Relaxed structures from a DFT study of a Ga dangling bond (backed by two As and one O) near the interface of Al2O3 on cation-terminated In0.5Ga0.5As(001)

They can include metastable forms and reference structures, such as a clean host or a free molecule. Learned potentials proposed many of the starting structures, and made any amorphous part.

A reaction's end (Al58As48Ga28H3In28O98, charge +1), relaxed in r2SCAN:
263
Lattice="11.849 0 0 0 11.7451 0 0.4268 0.5867 31.418" pbc="T T T"
In 6.55 5.628 0.02
In 0.481 0.108 0.059
Ga 9.118 3.131 0.103
O 7.909 10.599 0.129
Ga 2.682 3.307 0.24
In 11.451 6.607 0.275
In 6.16 0.061 0.455
Ga 2.935 9.17 0.863
Ga 9.003 9.278 0.853
As 4.41 4.738 1.518
As 7.676 1.809 1.664
As 10.285 4.71 1.664
As 7.564 7.467 1.748
As 1.708 1.663 1.827
As 1.575 7.466 1.833
As 10.578 10.779 1.893
As 4.454 10.629 2.009
In 0.082 3.22 3.119
In 5.954 3.27 3.078
Ga 9.052 0.368 3.228
Ga 3.137 6.082 3.189
Ga 8.915 6.074 3.244
In 6.032 8.963 3.283
In 0.116 9.114 3.32
Ga 3.039 0.349 3.395
As 1.724 4.635 4.637
As 7.67 10.539 4.629
As 4.495 1.799 4.722
As 10.345 1.842 4.718
As 7.556 4.628 4.698
As 4.369 7.593 4.736
As 10.33 7.572 4.68
As 1.722 10.547 4.798
In 6.071 0.246 6.131
In 0.134 6.127 6.115
Ga 8.994 9.075 6.131
In 11.925 0.313 6.162
Ga 3.075 3.219 6.157
Ga 8.959 3.23 6.185
In 6.013 6.139 6.169
Ga 3.065 9.082 6.229
As 7.628 1.726 7.648
As 1.708 1.756 7.633
As 4.42 4.676 7.646
As 10.364 4.689 7.623
As 1.689 7.598 7.65
As 7.621 7.629 7.622
As 10.342 10.548 7.616
As 4.458 10.559 7.645
Ga 3.071 0.28 9.084
Ga 8.996 0.26 9.096
In 6.028 3.208 9.098
In 11.95 3.213 9.102
Ga 3.065 6.138 9.094
Ga 9.005 6.165 9.067
In 6.028 9.078 9.115
In 11.928 9.079 9.088
As 7.645 4.702 10.547
As 1.682 10.557 10.544
As 4.428 1.747 10.571
As 10.364 1.724 10.578
As 1.69 4.706 10.573
As 4.439 7.576 10.578
As 10.359 7.596 10.585
As 7.638 10.538 10.582
In 6.066 0.305 12.02
Ga 3.059 3.235 11.996
Ga 9.011 3.239 11.996
Ga 3.023 9.047 11.961
Ga 8.981 9.046 12.032
In 11.957 0.259 12.06
In 6.075 6.148 12.064
In 11.965 6.156 12.083
As 4.413 10.509 13.355
As 1.675 1.824 13.479
As 7.657 1.819 13.488
As 10.381 4.647 13.549
As 4.448 4.665 13.498
As 10.343 10.49 13.505
As 7.675 7.583 13.591
As 1.691 7.657 13.559
Ga 3.092 0.279 14.731
Ga 8.997 0.283 14.873
Ga 3.079 6.132 14.931
In 6.009 9.147 14.884
In 5.984 3.172 15.002
In 11.972 3.245 15.089
Ga 9.092 6.102 15.062
In 11.822 8.988 15.075
As 1.631 10.71 16.196
As 4.501 1.469 16.334
As 7.477 10.768 16.309
As 4.513 7.587 16.379
As 10.474 1.536 16.508
As 1.805 4.718 16.487
As 7.659 4.582 16.56
As 10.41 7.449 16.714
Ga 2.913 9.075 17.422
Ga 8.78 9.128 17.516
Ga 3.09 2.921 17.632
Ga 8.648 2.582 17.659
In 6.388 6.486 17.834
In 0.543 0.424 18.097
O 1.547 8.017 18.153
In 0.561 6.189 18.31
In 6.023 12.077 18.277
O 7.396 8.183 18.403
O 1.641 2.141 18.589
O 7.842 1.49 18.891
O 4.358 3.341 18.941
O 2.795 10.055 19.095
O 8.757 10.197 19.127
O 3.377 6.03 19.514
O 4.322 0.703 19.602
Al 1.355 8.979 19.603
O 5.723 10.252 19.666
O 0.735 4.638 19.769
Al 4.588 4.846 19.795
O 6.079 5.842 19.804
H 9.408 5.932 19.752
Al 7.24 9.319 19.774
O 11.502 9.346 19.815
H 8.931 5.371 19.861
O 11.704 11.766 19.995
Al 1.174 2.97 20.078
Al 10.213 10.663 20.138
Al 4.035 10.792 20.165
O 11.847 6.989 20.473
Al 4.401 2.252 20.578
Al 8.04 1.484 20.74
O 11.472 2.52 20.79
O 6.307 2.21 20.87
O 2.307 8.338 20.949
Al 3.128 6.825 21.006
O 9.6 0.506 21.101
O 2.628 2.947 21.087
O 7.219 8.228 21.2
Al 0.493 5.533 21.26
Al 11.031 8.358 21.339
O 8.609 3.123 21.428
O 4.788 4.025 21.375
Al 6.228 6.729 21.377
O 9.613 9.557 21.414
Al 11.45 0.876 21.661
O 3.223 10.625 21.812
Al 10.326 3.304 21.938
Al 6.717 3.699 21.894
O 7.371 11.923 21.896
O 2.157 5.669 21.994
O 4.581 6.937 21.99
O 4.34 1.203 22.166
O 10.993 4.924 22.235
O 1.287 0.941 22.386
Al 3.096 4.086 22.447
O 6.959 5.442 22.354
O 9.928 7.4 22.462
Al 8.524 8.56 22.5
O 0.368 9.07 22.511
Al 2.186 9.255 22.479
Al 6.019 1.079 22.611
Al 9.006 11.491 22.803
Al 2.906 12.114 22.826
O 10.887 11.445 23.027
O 11.043 2.306 23.221
O 6.566 2.691 23.335
Al 10.308 6.045 23.499
O 1.631 3.754 23.607
O 2.908 8.102 23.639
O 4.193 4.751 23.698
O 8.574 9.968 23.671
Al 1.089 2.063 23.802
Al 3.833 6.561 23.82
O 7.636 7.684 23.825
Al 11.833 10.23 23.82
O 8.863 1.178 23.929
Al 7.3 5.986 24.047
O 1.819 10.338 24.07
O 8.98 5.17 24.229
O 6.204 0.456 24.367
O 2.833 1.298 24.358
O 11.789 6.367 24.437
Al 7.359 1.78 24.6
Al 1.212 5.111 24.737
O 5.317 6.805 24.735
Al 10.341 1.669 24.892
Al 8.2 8.934 25.099
Al 2.431 8.986 25.106
O 12.119 1.441 25.225
Al 5.071 4.645 25.248
O 6.831 4.774 25.244
O 11.046 9.549 25.233
O 2.663 5.94 25.254
O 6.381 9.536 25.386
O 9.501 7.551 25.546
Al 8.57 4.134 25.706
Al 11.434 7.769 25.711
O 10.272 3.351 25.766
Al 6.104 11.217 25.848
Al 3.725 1.458 25.89
Al 5.425 8.153 25.901
O 4.664 3.017 25.963
O 7.862 2.514 26.066
O 1.273 8.313 26.217
O 3.757 8.751 26.221
O 1.066 4.296 26.31
O 9.771 12.232 26.254
O 4.597 11.79 26.529
O 8.617 9.689 26.695
Al 10.309 10.499 26.701
Al 0.765 1.04 26.839
O 4.564 5.35 26.907
Al 2.652 5.096 27.029
O 2.42 1.482 27.121
Al 11.445 3.659 27.089
Al 9.405 6.641 27.056
O 11.169 6.558 27.051
O 6.601 7.462 27.082
O 12.119 11.166 27.06
O 6.972 12.042 27.196
O 8.759 5.027 27.253
Al 8.487 1.261 27.361
Al 2.627 8.088 27.605
Al 4.892 3.651 27.739
O 11.571 2.06 27.862
O 1.945 6.444 27.985
Al 7.652 8.826 28.037
Al 5.63 6.322 28.132
O 3.137 3.798 28.21
O 10.843 9.439 28.209
O 4.194 7.55 28.409
O 6.074 9.703 28.434
Al 5.444 12.085 28.355
O 4.944 2.074 28.462
O 8.839 2.648 28.537
O 6.303 4.601 28.474
Al 12.134 6.196 28.452
O 8.887 7.452 28.466
Al 12.23 10.407 28.621
Al 8.048 4.204 28.723
O 11.774 4.484 28.686
O 1.979 9.515 28.692
Al 3.11 1.94 28.758
O 9.263 12.028 28.802
O 3.737 11.888 29.143
Al 10.572 1.408 29.223
Al 5.216 8.558 29.433
Al 10.013 8.464 29.462
O 8.454 9.488 29.524
O 6.213 7.108 29.746
O 11.453 7.173 29.682
O 11.767 11.766 29.718
Al 3.043 10.464 29.766
Al 8.104 11.149 29.788
O 6.547 12.016 29.83
O 1.744 2.122 29.915
Al 0.66 3.528 30.022
O 8.352 4.739 30.436
O 10.912 2.669 30.569
O 4.2 9.372 30.588
H 4.152 3.253 30.688
O 1.51 4.645 31.068
O 10.482 8.811 31.181
O 2.157 10.773 31.252

A reaction's end (Al58As48Ga28H3In28O98, charge +1), relaxed in r2SCAN:
263
Lattice="11.849 0 0 0 11.7451 0 0.4268 0.5867 31.418" pbc="T T T"
In 6.54 5.633 0.024
In 0.467 0.124 0.059
Ga 9.106 3.144 0.109
O 7.894 10.61 0.136
Ga 2.67 3.32 0.242
In 11.451 6.601 0.278
In 6.145 0.068 0.461
Ga 8.989 9.282 0.849
Ga 2.913 9.178 0.859
As 4.398 4.742 1.513
As 7.662 1.815 1.662
As 10.271 4.715 1.667
As 7.55 7.471 1.745
As 1.694 1.669 1.824
As 1.564 7.468 1.831
As 10.563 10.783 1.887
As 4.435 10.631 2.006
In 0.061 3.214 3.117
In 5.934 3.267 3.074
Ga 9.032 0.365 3.22
Ga 3.122 6.081 3.184
Ga 8.895 6.074 3.243
In 6.01 8.959 3.278
In 0.093 9.112 3.312
Ga 3.018 0.346 3.391
As 1.708 4.627 4.625
As 7.652 10.531 4.618
As 4.476 1.793 4.715
As 10.322 1.833 4.71
As 7.535 4.622 4.691
As 4.35 7.585 4.73
As 10.312 7.566 4.674
As 1.7 10.539 4.79
In 6.048 0.231 6.118
Ga 3.051 3.208 6.148
In 0.112 6.111 6.101
Ga 8.969 9.063 6.122
In 11.894 0.296 6.15
Ga 8.934 3.217 6.175
In 5.987 6.124 6.162
Ga 3.038 9.067 6.219
As 1.675 1.742 7.613
As 7.607 1.707 7.635
As 4.396 4.658 7.639
As 10.341 4.671 7.606
As 1.666 7.575 7.637
As 7.596 7.613 7.609
As 4.433 10.542 7.627
As 10.319 10.527 7.609
Ga 8.981 6.143 9.046
Ga 8.964 0.232 9.085
Ga 3.034 0.259 9.054
In 6.004 3.184 9.083
In 11.917 3.19 9.088
Ga 3.035 6.114 9.087
In 11.897 9.044 9.075
In 5.996 9.056 9.098
As 4.386 1.722 10.534
As 7.627 4.677 10.523
As 1.663 10.518 10.516
As 10.339 1.692 10.562
As 1.652 4.68 10.564
As 4.412 7.551 10.565
As 10.325 7.564 10.572
As 7.6 10.512 10.567
In 5.994 0.266 11.984
Ga 3.027 3.203 11.972
Ga 8.98 3.204 11.975
In 6.058 6.122 12.037
Ga 2.998 9.02 11.953
Ga 8.934 9.005 12.012
In 11.924 11.945 12.025
In 11.924 6.122 12.077
As 1.691 1.72 13.437
As 7.56 1.802 13.422
As 4.393 10.457 13.367
As 4.424 4.64 13.454
As 10.351 4.599 13.54
As 10.284 10.46 13.469
As 1.648 7.64 13.551
As 7.633 7.557 13.587
Ga 3.072 11.939 14.775
Ga 8.876 11.997 14.776
Ga 3.111 6.148 14.881
In 5.968 9.1 14.929
In 11.978 3.125 14.993
In 5.949 3.174 14.991
Ga 8.99 6.017 15.045
In 11.739 8.952 15.047
As 1.532 10.663 16.224
As 4.53 1.403 16.328
As 10.184 1.671 16.306
As 1.905 4.545 16.325
As 7.476 10.729 16.314
As 4.444 7.579 16.446
As 7.59 4.548 16.534
As 10.36 7.377 16.675
H 10.902 0.659 17.169
Ga 2.801 9.037 17.51
Ga 8.793 9.116 17.547
Ga 3.159 2.845 17.649
In 6.407 6.485 17.809
Ga 8.823 2.863 17.994
In 0.567 5.976 17.962
O 1.474 7.884 18.215
In 6.116 0.395 18.291
O 7.4 8.185 18.429
O 1.694 2.093 18.622
In 1.316 11.757 18.593
O 7.869 1.513 18.928
O 4.402 3.357 18.94
H 9.715 3.683 18.959
O 2.861 10.225 19.028
O 8.761 10.205 19.155
O 3.439 6.057 19.508
O 4.336 0.75 19.613
O 0.726 4.724 19.705
O 5.767 10.299 19.693
Al 4.637 4.864 19.789
O 6.129 5.855 19.807
Al 0.968 8.421 19.776
Al 7.251 9.338 19.787
O 11.332 9.321 19.837
Al 1.178 3.03 20.042
O 11.783 11.739 20.109
Al 10.197 10.736 20.162
Al 4.103 10.828 20.18
Al 4.421 2.29 20.598
O 11.895 7.134 20.653
Al 8.059 1.518 20.755
O 11.516 2.57 20.807
O 6.319 2.236 20.904
O 2.35 8.381 20.888
Al 3.183 6.858 20.993
O 9.642 0.571 21.098
O 2.628 3.006 21.065
Al 0.512 5.576 21.237
O 7.222 8.263 21.225
O 4.801 4.058 21.38
Al 6.253 6.744 21.374
O 8.608 3.153 21.484
Al 10.918 8.477 21.477
O 9.552 9.717 21.532
Al 11.479 0.93 21.704
O 3.261 10.661 21.812
Al 10.337 3.347 21.926
Al 6.761 3.727 21.919
O 7.397 11.952 21.908
O 2.176 5.704 21.958
O 4.612 6.978 21.997
O 4.348 1.242 22.185
O 10.979 4.992 22.189
O 1.318 0.981 22.414
Al 3.108 4.128 22.434
O 6.975 5.476 22.376
Al 2.201 9.301 22.433
O 9.858 7.472 22.506
O 0.374 9.164 22.51
Al 6.036 1.118 22.614
Al 8.445 8.637 22.568
Al 9.026 11.494 22.809
Al 2.928 12.136 22.859
O 10.901 11.513 23.082
O 11.061 2.357 23.219
O 6.57 2.727 23.361
Al 10.299 6.083 23.49
O 1.638 3.807 23.598
O 2.898 8.134 23.605
O 4.195 4.789 23.699
O 8.539 10.022 23.749
Al 1.118 2.113 23.817
Al 3.837 6.598 23.823
O 8.873 1.207 23.927
O 7.602 7.729 23.878
Al 11.874 10.31 23.856
Al 7.295 6.024 24.07
O 1.861 10.392 24.063
O 8.983 5.215 24.24
O 6.209 0.484 24.372
O 2.849 1.345 24.378
O 11.783 6.41 24.42
Al 7.374 1.8 24.607
Al 1.212 5.157 24.735
O 5.311 6.834 24.751
Al 10.352 1.692 24.88
Al 2.441 9.012 25.083
O 12.133 1.478 25.229
Al 5.074 4.675 25.249
O 2.662 5.988 25.249
Al 8.187 8.969 25.155
O 11.058 9.59 25.234
O 6.835 4.806 25.259
O 6.374 9.57 25.426
O 9.503 7.596 25.566
Al 8.577 4.161 25.709
Al 11.433 7.81 25.712
O 10.279 3.38 25.759
Al 3.732 1.495 25.91
Al 5.426 8.18 25.921
Al 6.103 11.254 25.857
O 4.667 3.053 25.971
O 7.869 2.542 26.073
O 1.279 8.348 26.198
O 3.758 8.784 26.206
O 9.778 0.517 26.256
O 1.07 4.333 26.304
O 4.598 11.825 26.545
O 8.623 9.723 26.734
Al 10.312 10.532 26.713
Al 0.768 1.074 26.847
O 4.564 5.382 26.909
Al 2.656 5.131 27.029
O 11.18 6.587 27.045
O 2.422 1.516 27.136
Al 11.447 3.69 27.083
Al 9.414 6.667 27.066
O 6.619 7.484 27.087
O 12.122 11.199 27.062
O 6.972 12.076 27.204
O 8.774 5.05 27.258
Al 8.492 1.285 27.362
Al 2.631 8.126 27.592
Al 4.893 3.685 27.743
O 11.57 2.093 27.863
O 1.952 6.482 27.979
Al 5.639 6.346 28.131
Al 7.664 8.844 28.066
O 3.138 3.835 28.215
O 10.857 9.461 28.213
Al 12.143 6.225 28.449
O 4.204 7.587 28.389
Al 5.445 12.127 28.365
O 4.942 2.111 28.469
O 8.855 2.669 28.541
O 6.311 4.626 28.468
O 8.899 7.47 28.482
O 6.095 9.719 28.464
Al 0.388 10.439 28.623
Al 8.055 4.224 28.723
O 11.779 4.514 28.681
O 1.988 9.55 28.679
Al 3.109 1.978 28.773
O 9.26 12.048 28.803
Al 10.559 1.444 29.219
O 3.742 11.922 29.157
Al 5.215 8.576 29.442
Al 10.029 8.485 29.472
O 8.474 9.508 29.544
O 11.467 7.197 29.683
O 11.761 11.798 29.714
O 6.203 7.12 29.752
Al 3.047 10.492 29.765
Al 8.101 11.168 29.792
O 6.549 12.048 29.832
O 1.737 2.151 29.918
Al 0.651 3.554 30.023
O 8.346 4.752 30.439
O 10.905 2.696 30.57
O 4.19 9.388 30.588
H 4.133 3.257 30.686
O 1.5 4.67 31.072
O 10.485 8.814 31.195
O 2.143 10.787 31.244

A reaction's end (Al58As48Ga28H3In28O98, charge +1), relaxed in r2SCAN:
263
Lattice="11.849 0 0 0 11.7451 0 0.4268 0.5867 31.418" pbc="T T T"
In 6.536 5.628 0.021
In 0.471 0.109 0.064
Ga 9.104 3.136 0.107
O 7.898 10.603 0.144
Ga 2.671 3.312 0.243
In 11.449 6.597 0.28
In 6.146 0.061 0.469
Ga 2.915 9.162 0.859
Ga 8.992 9.275 0.857
As 4.4 4.737 1.512
As 7.665 1.809 1.663
As 10.272 4.706 1.664
As 7.55 7.463 1.742
As 1.699 1.66 1.823
As 1.566 7.457 1.834
As 10.568 10.778 1.888
As 4.435 10.619 2.005
In 0.066 3.208 3.113
In 5.94 3.265 3.071
Ga 9.04 0.361 3.221
Ga 3.128 6.073 3.184
Ga 8.899 6.068 3.238
In 6.015 8.952 3.276
In 0.102 9.109 3.31
Ga 3.024 0.339 3.389
As 1.716 4.619 4.62
As 7.659 10.527 4.611
As 4.484 1.788 4.707
As 10.332 1.829 4.711
As 7.541 4.619 4.688
As 4.358 7.579 4.729
As 10.317 7.563 4.662
As 1.708 10.535 4.788
In 6.06 0.232 6.11
Ga 3.061 3.201 6.141
In 0.122 6.114 6.085
Ga 8.98 9.062 6.112
In 11.909 0.295 6.152
Ga 8.943 3.216 6.171
In 5.998 6.122 6.162
Ga 3.049 9.065 6.216
As 1.698 1.737 7.614
As 7.613 1.708 7.628
As 4.405 4.652 7.63
As 10.358 4.674 7.589
As 1.668 7.577 7.626
As 7.613 7.614 7.601
As 4.446 10.544 7.617
As 10.326 10.528 7.6
Ga 9.003 6.143 9.032
Ga 8.979 0.24 9.076
Ga 3.062 0.257 9.059
In 6.007 3.178 9.082
In 11.933 3.195 9.07
Ga 3.04 6.112 9.066
In 6.018 9.068 9.085
In 11.907 9.052 9.068
As 10.353 1.705 10.542
As 7.651 4.671 10.496
As 4.42 7.557 10.523
As 1.671 10.529 10.508
As 4.415 1.709 10.557
As 1.671 4.673 10.551
As 10.341 7.567 10.567
As 7.615 10.526 10.56
Ga 3.019 9.022 11.916
In 11.95 0.24 12.015
In 6.056 0.284 12.027
Ga 3.036 3.195 11.973
Ga 8.992 3.203 11.966
In 6.071 6.127 11.973
Ga 8.957 9.026 11.997
In 11.944 6.116 12.057
As 4.385 10.476 13.337
As 4.496 4.611 13.401
As 10.313 10.49 13.446
As 1.661 1.776 13.476
As 7.652 1.801 13.479
As 10.352 4.614 13.522
As 1.708 7.606 13.506
As 7.601 7.584 13.531
Ga 3.186 6.106 14.816
Ga 3.069 11.963 14.751
In 5.947 9.117 14.9
In 11.908 9.07 14.942
Ga 9.001 12.019 14.875
In 5.981 3.161 15.002
Ga 8.905 6.001 14.954
In 11.825 3.08 15.067
As 1.987 4.433 16.194
As 4.582 1.353 16.315
As 1.633 10.66 16.259
As 7.402 10.807 16.269
As 4.458 7.539 16.414
As 10.192 7.641 16.387
As 7.645 4.53 16.535
As 10.374 1.483 16.564
H 10.851 6.873 17.505
Ga 2.876 9.038 17.545
Ga 8.679 9.227 17.491
Ga 3.172 2.723 17.627
In 6.454 6.478 17.777
Ga 8.907 2.806 18.016
In 0.498 0.408 18.109
O 1.479 7.848 18.192
In 6.123 0.381 18.335
In 1.699 5.787 18.258
O 7.395 8.195 18.424
O 1.645 2.131 18.601
O 4.339 3.373 18.941
O 7.866 1.511 18.95
H 9.661 3.713 19.019
O 3.01 10.022 19.042
O 8.73 10.229 19.134
O 3.392 6.04 19.55
O 4.358 0.755 19.613
Al 0.949 8.436 19.743
O 5.811 10.343 19.719
O 0.818 4.673 19.8
Al 4.652 4.841 19.81
O 6.08 5.889 19.787
Al 7.251 9.337 19.8
O 11.289 9.289 19.823
O 11.688 11.735 20.023
Al 1.197 2.963 20.1
Al 4.082 10.818 20.144
Al 10.155 10.708 20.154
Al 4.417 2.268 20.615
O 11.908 7.122 20.667
Al 8.038 1.511 20.773
O 11.499 2.542 20.815
O 6.31 2.253 20.916
O 2.302 8.355 20.907
O 9.605 0.558 21.126
O 2.645 2.95 21.107
Al 3.156 6.874 21.08
O 7.215 8.247 21.226
Al 0.494 5.572 21.278
O 4.783 4.064 21.392
Al 6.253 6.738 21.375
O 8.597 3.141 21.516
Al 10.908 8.452 21.464
O 9.521 9.687 21.512
Al 11.449 0.885 21.668
O 3.243 10.653 21.804
Al 10.328 3.325 21.945
Al 6.777 3.712 21.948
O 7.372 11.953 21.931
O 2.177 5.686 21.998
O 4.616 6.955 21.998
O 4.342 1.231 22.198
O 10.96 4.974 22.205
O 1.283 0.955 22.398
O 6.967 5.468 22.378
Al 2.176 9.305 22.429
Al 3.102 4.098 22.462
O 9.849 7.457 22.508
O 0.346 9.162 22.506
Al 6.018 1.102 22.645
Al 8.439 8.625 22.57
Al 9.004 11.497 22.821
Al 2.907 12.126 22.833
O 10.881 11.495 23.071
O 11.047 2.352 23.242
O 6.55 2.716 23.387
Al 10.275 6.072 23.502
O 1.623 3.782 23.608
O 2.884 8.112 23.593
O 4.187 4.765 23.723
O 8.534 10.012 23.749
Al 1.082 2.085 23.81
O 8.858 1.199 23.947
Al 3.818 6.574 23.865
O 7.597 7.722 23.88
Al 11.85 10.295 23.855
Al 7.259 6.024 24.085
O 1.837 10.368 24.065
O 8.958 5.209 24.252
O 6.196 0.473 24.395
O 2.824 1.317 24.369
O 11.767 6.39 24.424
Al 7.36 1.788 24.631
Al 1.192 5.136 24.741
O 5.315 6.835 24.742
Al 10.337 1.685 24.896
Al 2.425 8.992 25.075
O 12.116 1.455 25.235
Al 8.182 8.96 25.156
O 11.043 9.579 25.24
Al 5.071 4.608 25.257
O 6.82 4.787 25.266
O 2.64 5.975 25.254
O 6.37 9.559 25.43
O 9.494 7.584 25.571
Al 8.565 4.152 25.718
Al 11.42 7.796 25.715
O 10.266 3.371 25.773
Al 3.711 1.455 25.904
Al 5.42 8.171 25.922
Al 6.094 11.237 25.873
O 4.66 3.003 25.982
O 7.857 2.535 26.092
O 1.267 8.33 26.196
O 3.744 8.763 26.196
O 9.765 0.506 26.27
O 1.06 4.314 26.311
O 4.584 11.797 26.556
O 8.613 9.711 26.739
Al 10.302 10.52 26.719
Al 0.755 1.056 26.852
O 4.553 5.348 26.898
Al 2.644 5.109 27.035
O 11.169 6.572 27.05
O 2.41 1.491 27.138
Al 11.438 3.675 27.095
Al 9.403 6.656 27.07
O 6.611 7.466 27.084
O 12.11 11.181 27.069
O 6.961 12.065 27.216
O 8.757 5.041 27.266
Al 8.482 1.275 27.378
Al 2.619 8.107 27.585
Al 4.88 3.657 27.754
O 11.562 2.077 27.87
O 1.941 6.464 27.98
Al 5.63 6.325 28.122
Al 7.653 8.83 28.068
O 3.126 3.812 28.217
O 10.844 9.447 28.219
O 4.196 7.564 28.376
Al 5.434 12.105 28.377
O 4.932 2.089 28.489
O 6.296 4.606 28.47
Al 12.132 6.211 28.453
O 8.888 7.459 28.486
O 6.078 9.701 28.455
O 8.841 2.658 28.554
Al 12.228 10.42 28.628
Al 8.042 4.212 28.73
O 11.772 4.5 28.689
O 1.977 9.528 28.679
Al 3.098 1.952 28.775
O 9.254 12.037 28.816
Al 10.56 1.425 29.231
O 3.729 11.899 29.161
Al 5.203 8.555 29.433
Al 10.018 8.472 29.478
O 8.458 9.494 29.55
O 6.193 7.102 29.744
O 11.455 7.184 29.686
O 11.759 11.78 29.72
Al 3.035 10.467 29.766
Al 8.097 11.155 29.803
O 6.539 12.022 29.843
O 1.731 2.135 29.923
Al 0.648 3.54 30.03
O 8.338 4.745 30.441
O 10.903 2.683 30.576
O 4.181 9.363 30.584
H 4.135 3.253 30.686
O 1.501 4.658 31.073
O 10.484 8.809 31.196
O 2.138 10.766 31.247
